Relaxed surfaces of Ni3CrFe2FO7 (Imma)

Miller indices refer to the conventional cell with roughly a = 5.9 Å, b = 12.0 Å, c = 8.3 Å. A slab's termination, or an adsorbate's site, needn't be the most stable one. Unless it was free, the lattice is the bulk crystal's, which may come from another functional.

A (121) slab (12 Cr, 12 F, 24 Fe, 36 Ni and 84 O atoms), relaxed in r2SCAN+U with the first 68 atoms held:
168
Lattice="10.1299 0 0 -3.163 15.4379 0 0 0 25.6498" pbc="T T F"
O 4.829 2.636 10.902
Ni 0.631 4.512 10.856
O 6.547 6.558 10.931
O 3.247 10.355 10.902
Ni -0.951 12.231 10.856
O 4.966 14.277 10.931
Ni 3.954 0.868 11.028
O -0.24 2.744 10.985
F 1.604 6.506 11.001
Ni 2.372 8.587 11.028
O -1.821 10.463 10.985
F 0.022 14.225 11.001
Fe 7.276 0.443 11.419
Fe 5.694 8.162 11.419
O 2.319 3.995 11.818
Cr 8.097 5.867 11.814
O 0.738 11.714 11.818
Cr 6.515 13.586 11.814
O 7.471 3.956 11.867
O -1.059 7.6 11.945
O 3.92 7.639 11.896
O 5.889 11.675 11.867
O -2.641 15.319 11.945
O 2.338 15.358 11.896
Cr 3.294 5.748 11.963
Cr 1.713 13.467 11.963
Fe 5.702 3.432 12.346
Fe 4.121 11.151 12.346
Ni 9.019 3.012 12.737
Ni 7.437 10.731 12.737
O 3.079 1.14 12.779
O 4.844 5.041 12.834
F -0.342 5.098 12.767
O 1.497 8.859 12.779
F -1.924 12.817 12.767
O 3.262 12.76 12.834
O 8.147 1.244 12.865
Ni 0.631 7.087 12.909
O 6.566 8.963 12.865
Ni -0.951 14.806 12.909
Fe 2.205 2.725 13.233
Fe 0.624 10.444 13.233
O 2.32 6.262 13.624
O 0.739 13.981 13.624
O 7.471 6.223 13.672
O 5.889 13.942 13.672
Ni 4.745 0.442 13.765
Ni 9.809 0.442 13.765
Ni 3.163 8.161 13.765
Ni 8.228 8.161 13.765
O 5.588 2.336 13.9
O 0.437 2.375 13.851
O -1.145 10.094 13.851
O 4.007 10.055 13.9
Fe 5.697 5.875 14.288
Fe 4.115 13.594 14.288
Ni 7.277 1.512 14.618
Ni 5.695 9.231 14.618
O 3.064 3.559 14.693
O -0.236 7.356 14.665
O 4.825 7.463 14.747
O 1.482 11.278 14.693
O -1.818 15.075 14.665
O 3.244 15.182 14.747
F 8.25 3.506 14.764
Ni -1.111 5.588 14.79
F 6.668 11.225 14.764
Ni -2.693 13.307 14.79
O 1.492 2.163 7.19
O -0.878 5.048 7.212
O -0.089 9.882 7.19
O -2.46 12.767 7.212
F 6.824 1.935 7.296
F 5.243 9.654 7.296
Ni 7.75 3.828 7.412
Ni 6.168 11.547 7.412
Fe 0.461 3.636 7.759
Fe -1.12 11.355 7.759
Cr 2.707 1.409 8.138
O 5.937 6.923 8.064
Cr 1.126 9.128 8.138
O 4.356 14.642 8.064
O 3.948 2.634 8.233
O 0.946 7.241 8.166
O 2.367 10.353 8.233
O -0.635 14.96 8.166
Cr 8.253 0.888 8.329
O 9.063 2.7 8.294
Cr 6.671 8.607 8.329
O 7.482 10.419 8.294
Fe -0.746 6.389 8.534
Fe -2.328 14.108 8.534
O 6.6 4.096 8.939
O 5.018 11.815 8.94
O 9.942 0.205 8.991
O 8.36 7.924 8.991
Ni 5.687 2.285 9.071
O 1.534 4.439 9.064
Ni 2.401 6.242 9.05
Ni 4.106 10.004 9.071
O -0.047 12.158 9.064
Ni 0.82 13.961 9.05
F 4.786 0.356 9.206
F 3.205 8.075 9.206
Fe 5.725 5.709 9.405
Fe 4.144 13.428 9.405
O 7.385 1.543 9.893
O 5.804 9.262 9.893
O 2.301 1.579 9.96
Ni 8.215 3.424 10.044
Ni 3.184 3.492 9.995
O 3.918 5.399 10.045
O 0.72 9.298 9.96
Ni 6.633 11.143 10.044
Ni 1.602 11.211 9.995
O 2.336 13.118 10.045
O -1.037 5.342 10.133
O -2.618 13.06 10.133
Fe 0.526 1.11 10.501
Fe -1.055 8.829 10.501
Fe 2.191 5.155 15.128
Fe 0.609 12.874 15.128
O 8.967 1.011 15.563
Cr 4.631 2.834 15.598
O 7.386 8.729 15.563
Cr 3.05 10.553 15.598
O 3.982 0.949 15.686
O 0.466 4.634 15.667
O 5.633 4.55 15.699
O 2.4 8.668 15.686
O 4.052 12.269 15.699
O -1.115 12.353 15.667
Cr -0.233 2.726 15.779
Cr -1.814 10.445 15.779
Fe 2.18 0.418 16.141
Fe 0.598 8.137 16.141
Ni 5.566 0.033 16.52
F 6.314 2.067 16.478
Ni 3.984 7.752 16.52
F 4.732 9.786 16.478
Ni 7.347 3.966 16.598
O 8.14 5.769 16.586
O 3.044 5.969 16.621
Ni 5.765 11.685 16.598
O 6.558 13.488 16.586
O 1.462 13.688 16.621
O 1.317 2.019 16.69
O -0.265 9.738 16.69
Fe 7.013 7.299 16.797
Fe 5.431 15.018 16.797
O 8.973 3.32 17.35
Ni 4.713 5.18 17.325
O 7.391 11.039 17.35
Ni 3.132 12.898 17.325
O 3.971 3.357 17.389
O 2.389 11.076 17.389
Ni -0.331 5.116 17.502
Ni -1.913 12.835 17.502
O 5.346 6.932 17.641
O 0.471 7.026 17.62
O -1.11 14.745 17.62
O 3.764 14.651 17.641
Fe 2.186 3.203 17.779
Fe 0.605 10.922 17.779
Ni 2.009 6.209 18.196
Ni 0.428 13.928 18.196
O 1.316 4.536 18.63
O -0.265 12.255 18.63

A (011) slab (8 Cr, 8 F, 16 Fe, 24 Ni and 56 O atoms), relaxed in r2SCAN+U:
112
Lattice="5.9403 0 0 0 14.5961 0 0 0 27.8521" pbc="T T F"
F 0 0.844 7.304
F 2.97 7.979 7.356
Ni 2.97 11.651 7.462
O 1.59 10.515 7.973
O 4.35 10.515 7.973
O 1.415 3.115 8.1
O 4.526 3.115 8.1
Ni 1.418 14.318 8.134
Ni 4.522 14.318 8.134
Ni 1.513 6.847 8.216
Ni 4.427 6.847 8.216
O 2.97 13.262 8.402
O 0 13.084 8.638
Fe 0 11.195 8.706
Fe 2.97 3.837 8.751
O 2.97 5.729 8.785
O 0 5.895 8.779
Cr 0 2.315 8.863
Cr 2.97 9.413 8.945
O 1.59 8.164 9.643
O 4.35 8.164 9.643
O 1.351 0.893 9.663
O 4.59 0.893 9.663
O 0 3.295 10.518
Fe 0 5.174 10.506
O 2.97 10.513 10.469
O 0 10.573 10.492
Fe 2.97 1.372 10.563
O 2.97 3.236 10.568
Ni 2.97 6.894 10.576
Fe 0 8.706 10.557
Fe 2.97 12.534 10.576
Ni 0 14.24 10.57
O 1.595 5.645 11.459
O 4.345 5.645 11.459
O 1.315 12.979 11.465
O 4.625 12.979 11.465
Cr 2.97 4.319 12.11
Cr 0 11.644 12.08
Fe 2.97 9.906 12.228
O 0 0.742 12.313
O 2.97 0.704 12.309
Fe 0 2.605 12.267
O 0 8.014 12.282
O 2.97 8.013 12.269
Ni 1.487 6.94 13.002
Ni 4.453 6.94 13.002
Ni 1.475 14.23 13.014
Ni 4.465 14.23 13.014
O 1.603 3.251 13.093
O 4.337 3.251 13.093
O 1.371 10.56 13.067
O 4.57 10.56 13.067
F 2.97 5.504 13.835
Ni 2.97 1.919 13.927
Ni 0 9.233 13.909
F 0 12.799 13.862
F 0 5.626 14.029
F 2.97 12.94 14.076
O 1.606 0.589 14.808
O 4.334 0.589 14.808
Ni 1.483 4.221 14.841
Ni 4.457 4.221 14.841
O 1.368 7.9 14.762
O 4.573 7.9 14.762
Ni 1.486 11.509 14.828
Ni 4.455 11.509 14.828
Fe 0 1.259 15.581
O 0 3.125 15.588
O 2.97 3.136 15.57
Fe 2.97 8.558 15.557
O 0 10.447 15.559
O 2.97 10.437 15.568
Cr 0 6.814 15.75
Cr 2.97 14.106 15.788
O 1.376 5.501 16.394
O 4.564 5.501 16.394
O 1.596 12.798 16.443
O 4.344 12.798 16.443
Fe 2.97 2.473 17.288
Ni 0 4.268 17.28
Fe 2.97 6.01 17.344
O 0 7.897 17.293
O 2.97 7.873 17.311
Fe 0 9.752 17.286
Ni 2.97 11.495 17.281
Fe 0 13.278 17.33
O 0 0.557 17.366
O 2.97 0.59 17.369
O 1.371 2.959 18.207
O 4.569 2.959 18.207
O 1.603 10.292 18.17
O 4.338 10.292 18.17
Cr 0 1.725 18.933
Cr 2.97 8.835 18.992
O 2.97 5.237 19.06
O 0 5.392 19.057
Fe 0 7.317 19.127
Fe 2.97 14.573 19.143
O 0 12.541 19.227
O 2.97 12.69 19.23
Ni 1.46 4.299 19.625
Ni 4.481 4.299 19.625
Ni 1.547 11.446 19.683
Ni 4.394 11.446 19.683
O 1.554 8.053 19.765
O 4.387 8.053 19.765
O 1.369 0.629 19.885
O 4.571 0.629 19.885
Ni 0 14.065 20.355
F 0 3.12 20.473
F 2.97 10.385 20.559

A (010) slab (4 Cr, 4 F, 8 Fe, 12 Ni and 28 O atoms), relaxed in r2SCAN+U with the first 28 atoms held:
56
Lattice="5.9403 0 0 0 8.2053 0 0 0 24.9004" pbc="T T F"
O 2.97 2.046 10.091
O 0 2.056 10.091
Ni 0 0 10.16
Ni 2.97 4.103 10.16
O 0 6.153 10.227
O 2.97 6.155 10.227
Ni 1.485 6.154 11.529
Ni 4.455 6.154 11.529
Fe 2.97 0.968 11.613
Fe 0 3.135 11.613
O 1.605 4.156 11.725
O 4.335 4.156 11.725
O 1.365 8.152 11.725
O 4.575 8.152 11.725
Cr 0 0.162 13.186
O 2.97 2.028 13.176
O 0 2.075 13.176
Cr 2.97 3.94 13.186
F 2.97 6.028 13.178
F 0 6.28 13.178
O 1.606 4.156 14.622
O 4.334 4.156 14.622
O 1.364 8.153 14.622
O 4.576 8.153 14.622
Fe 2.97 0.975 14.734
Fe 0 3.128 14.734
Ni 1.485 6.154 14.822
Ni 4.455 6.154 14.822
O 2.97 6.079 7.15
O 0 6.229 7.15
F 0 1.797 7.221
F 2.97 2.306 7.221
Cr 2.97 4.33 7.379
Cr 0 7.978 7.379
O 1.395 0.044 8.589
O 4.545 0.044 8.589
O 1.575 4.059 8.589
O 4.365 4.059 8.589
Fe 0 5.152 8.636
Fe 2.97 7.156 8.636
Ni 1.485 2.051 8.733
Ni 4.455 2.051 8.733
O 2.97 6.148 16.137
O 0 6.16 16.137
O 0 2.027 16.242
O 2.97 2.076 16.242
Ni 2.97 4.116 16.267
Ni 0 8.192 16.267
Ni 1.485 2.051 17.516
Ni 4.455 2.051 17.516
Fe 0 4.868 17.47
Fe 2.97 7.44 17.47
O 1.431 0.139 17.721
O 4.509 0.139 17.721
O 1.539 3.963 17.721
O 4.401 3.963 17.721

A (001) slab (8 Cr, 8 F, 16 Fe, 24 Ni and 56 O atoms, net moment 1.1 μB), relaxed in r2SCAN+U with the first 54 atoms held:
112
Lattice="5.9403 0 0 0 12.0714 0 0 0 30.7933" pbc="T T F"
O 0 0.067 11.374
O 2.97 0.067 11.364
Ni 1.485 1.371 11.369
Ni 4.455 1.371 11.369
Ni 1.485 4.665 11.369
Ni 4.455 4.665 11.369
O 0 5.967 11.369
O 2.97 5.967 11.368
O 0 9.054 11.392
F 2.97 3.015 11.495
Fe 0 7.496 12.445
Fe 0 10.616 12.452
Cr 2.97 9.044 13.258
O 1.606 1.571 13.367
O 4.334 1.571 13.367
O 1.605 4.469 13.367
O 4.335 4.469 13.367
Ni 2.97 6.034 13.42
Ni 2.97 12.07 13.42
O 1.606 7.607 13.473
O 4.334 7.607 13.473
O 1.605 10.505 13.473
O 4.335 10.505 13.473
Cr 2.97 3.008 13.582
Fe 0 1.46 14.395
Fe 0 4.581 14.388
F 2.97 9.051 15.345
O 0 3.018 15.448
O 2.97 3.018 15.495
O 0 6.103 15.466
O 2.97 6.103 15.477
Ni 1.485 7.407 15.471
Ni 4.455 7.407 15.471
Ni 1.485 10.701 15.471
Ni 4.455 10.701 15.471
O 0 12.003 15.471
O 2.97 12.003 15.472
F 0 9.051 15.598
Fe 2.97 1.46 16.548
Fe 2.97 4.581 16.555
Cr 0 3.008 17.361
Ni 0 6.034 17.523
O 1.364 7.607 17.47
O 4.576 7.607 17.47
O 1.365 10.505 17.469
O 4.575 10.505 17.469
Ni 0 12.07 17.522
O 1.364 1.571 17.576
O 4.576 1.571 17.576
O 1.365 4.469 17.576
O 4.575 4.469 17.576
Cr 0 9.044 17.685
Fe 2.97 7.496 18.498
Fe 2.97 10.616 18.49
F 2.97 9.053 7.067
O 2.97 3.022 7.343
O 2.97 6.191 7.31
O 0 6.282 7.328
F 0 9.055 7.344
O 0 11.831 7.324
O 2.97 11.918 7.305
Ni 1.516 7.396 7.354
Ni 4.425 7.396 7.354
Ni 1.515 10.715 7.357
Ni 4.426 10.715 7.357
Fe 2.97 1.476 8.256
Fe 2.97 4.564 8.259
Cr 0 3.016 9.249
Ni 0 6.041 9.298
O 1.368 7.644 9.315
O 4.573 7.644 9.315
O 1.367 10.476 9.312
O 4.573 10.476 9.312
Ni 0 12.07 9.295
O 1.35 1.584 9.361
O 4.59 1.584 9.361
O 1.347 4.456 9.366
O 4.593 4.456 9.366
Cr 0 9.047 9.49
Fe 2.97 7.501 10.314
Fe 2.97 10.612 10.305
F 0 3.007 11.23
O 2.97 9.055 11.368
O 2.97 0.087 19.539
F 0 3.023 19.482
O 2.97 5.942 19.542
O 2.97 9.051 19.53
O 0 0.062 19.602
Ni 1.473 1.341 19.569
Ni 4.467 1.341 19.569
Ni 1.471 4.695 19.557
Ni 4.469 4.695 19.557
O 0 5.976 19.595
O 0 9.063 19.592
F 2.97 3.03 19.719
Fe 0 7.535 20.702
Fe 0 10.592 20.728
Cr 2.97 9.042 21.429
Ni 2.97 6.172 21.523
Ni 2.97 11.94 21.541
O 1.693 1.545 21.611
O 4.247 1.545 21.611
O 1.66 4.512 21.603
O 4.28 4.512 21.603
O 1.635 7.603 21.64
O 4.305 7.603 21.64
O 1.641 10.493 21.631
O 4.299 10.493 21.631
Cr 2.97 2.995 21.66
Fe 0 1.705 22.466
Fe 0 4.459 22.469
O 0 3.146 23.649

A (010) slab (8 Cr, 8 F, 16 Fe, 24 Ni and 56 O atoms), relaxed in r2SCAN+U:
112
Lattice="8.2053 0 0 0 11.8806 0 0 0 26.3614" pbc="T T F"
O 6.245 0.152 7.122
O 6.063 8.758 7.122
F 2.303 8.931 7.204
F 1.799 11.86 7.204
Cr 4.343 8.938 7.379
Cr 7.966 11.853 7.379
O 0.108 1.405 8.539
O 3.995 7.506 8.539
Fe 5.118 0.089 8.618
O 3.966 4.41 8.643
O 0.136 4.5 8.643
Fe 7.19 8.822 8.618
O 4.072 10.329 8.589
O 0.031 10.462 8.589
O 4.014 1.535 8.716
O 0.089 7.376 8.716
Ni 2.051 10.396 8.696
Ni 2.125 1.398 8.762
Ni 1.977 7.512 8.762
Fe 7.419 2.996 8.916
Ni 2.051 4.455 8.868
Fe 4.889 5.914 8.916
O 2.019 2.924 10.081
Ni 4.095 2.946 10.101
Ni 0.008 5.964 10.101
O 2.083 5.986 10.081
O 2.098 8.955 10.092
O 2.005 11.836 10.092
O 6.189 0.013 10.206
O 6.141 2.979 10.225
O 6.167 5.931 10.225
Ni 4.097 8.942 10.194
O 6.119 8.897 10.206
Ni 0.005 11.849 10.194
Ni 6.135 1.471 11.525
Ni 6.154 4.455 11.55
Ni 6.173 7.439 11.525
Ni 6.154 10.396 11.491
Fe 3.131 0.004 11.573
Fe 0.983 2.962 11.644
Fe 3.119 5.948 11.644
Fe 0.972 8.907 11.573
O 8.144 1.368 11.718
O 4.146 1.61 11.723
O 4.147 4.342 11.707
O 8.161 4.568 11.707
O 8.162 7.301 11.723
O 4.164 7.542 11.718
O 4.164 10.29 11.731
O 8.144 10.501 11.731
O 2.069 0 13.144
O 2.034 8.91 13.144
O 2.034 2.969 13.198
Cr 3.945 2.974 13.174
F 6.028 2.971 13.161
Cr 0.157 5.936 13.174
O 2.069 5.941 13.198
F 6.28 5.939 13.161
Cr 3.943 8.917 13.187
F 6.026 8.912 13.183
Cr 0.159 11.874 13.187
F 6.282 11.879 13.183
O 8.162 1.357 14.612
O 4.166 1.603 14.617
O 4.167 4.348 14.604
O 8.141 4.563 14.604
O 8.142 7.308 14.617
O 4.146 7.553 14.612
O 4.146 10.28 14.628
O 8.162 10.511 14.628
Fe 3.114 0.009 14.696
Fe 0.989 8.901 14.696
Ni 6.174 1.5 14.82
Fe 0.976 2.967 14.762
Fe 3.127 5.943 14.762
Ni 6.135 7.41 14.82
Ni 6.154 10.396 14.792
Ni 6.154 4.455 14.856
O 6.129 2.957 16.144
O 6.179 5.953 16.144
O 6.145 8.92 16.117
O 6.163 11.871 16.117
Ni 0.008 0.021 16.24
O 2.099 3.013 16.245
Ni 4.099 3.004 16.154
Ni 0.004 5.907 16.154
O 2.003 5.897 16.245
Ni 4.095 8.889 16.24
O 2.075 0.044 16.261
O 2.028 8.866 16.261
Fe 7.411 8.928 17.435
Fe 4.897 11.863 17.435
Ni 2.051 10.396 17.47
O 0.088 1.438 17.618
Ni 1.982 1.574 17.576
Ni 2.051 4.455 17.638
Ni 2.121 7.337 17.576
O 4.014 7.473 17.618
Fe 7.201 2.885 17.726
O 4.068 4.38 17.743
O 0.034 4.53 17.743
Fe 5.107 6.025 17.726
O 0.132 10.431 17.693
O 3.971 10.36 17.693
O 3.991 1.575 17.792
O 0.112 7.336 17.792
Cr 4.347 3.005 18.991
Cr 7.961 5.906 18.991
F 2.296 2.991 19.13
F 1.807 5.92 19.13
O 6.083 2.819 19.235
O 6.225 6.091 19.235
